Relaxed point defects in Sc3MoN4 (P2/c)

Each is one defect in a periodic cell, named by the atoms that it adds and removes. Nearby atoms may have rearranged, and its site needn't be the most stable one. Unless it was free, the lattice is the bulk crystal's, which may come from another functional.

One interstitial Fe atom (FeMo8N32Sc24), relaxed in r2SCAN with the lattice free:
65
Lattice="3.6912 -6.2986 5.1617 3.698 6.3047 5.1654 -3.5791 -0.0001 10.3584" pbc="T T T"
N 0.403 -0.818 2.788
Sc 1.359 -2.462 3.967
Mo 1.335 0.799 4.095
N 2.324 -4.004 5.206
N 2.339 -0.793 5.232
N -0.466 0.824 5.223
N 2.32 2.376 5.225
Sc 3.248 -5.535 6.502
Sc 3.258 -2.361 6.481
Mo 0.519 -0.649 6.46
Sc 3.266 0.796 6.483
Sc 0.503 2.397 6.512
Sc 3.239 3.959 6.515
N 1.44 -2.361 7.732
N -1.318 -0.811 7.696
N 1.496 0.811 7.735
N 4.192 -3.975 7.801
N 4.18 -0.815 7.765
N 4.202 2.344 7.767
N 1.418 3.954 7.793
Sc -0.314 -2.477 8.884
Mo -0.346 0.739 8.874
Sc 2.395 -0.792 9.038
Mo 5.122 0.696 9.006
Sc 2.364 -3.961 9.07
Sc 5.087 -2.379 9.085
Sc 2.351 2.321 9.067
Sc 2.344 5.492 9.097
N 0.607 -0.833 10.208
N -2.238 0.8 10.207
N 0.512 -3.956 10.319
N 0.513 2.302 10.343
N 3.3 -2.334 10.362
N 6.022 -0.796 10.355
N 3.285 0.771 10.354
N 3.281 3.927 10.38
Mo -1.245 -0.765 10.845
Sc 1.448 -5.509 11.626
Sc 4.219 2.319 11.606
Sc 1.462 3.944 11.624
Sc 1.472 -2.368 11.668
Mo 4.185 -0.718 11.7
Sc 1.457 0.778 11.665
Sc -1.278 2.351 11.695
Fe -1.322 -0.673 12.826
N 2.389 -3.923 12.901
N 2.386 -0.814 12.944
N 5.152 0.793 12.935
N 2.409 2.309 12.9
N -0.39 3.906 12.935
N -0.347 -2.381 13.03
N -0.287 0.843 13.113
Sc 0.446 5.517 14.089
Sc 0.555 -3.938 14.222
Mo 3.349 0.702 14.173
Sc 3.313 -2.4 14.256
Sc 0.702 -0.791 14.347
Sc 0.572 2.341 14.25
N 1.499 3.954 15.424
N 4.201 -0.797 15.527
N 1.526 -2.382 15.571
N 1.533 0.81 15.559
Sc 2.432 2.362 16.833
Mo 2.401 -0.719 16.914
N 3.338 0.841 18.083
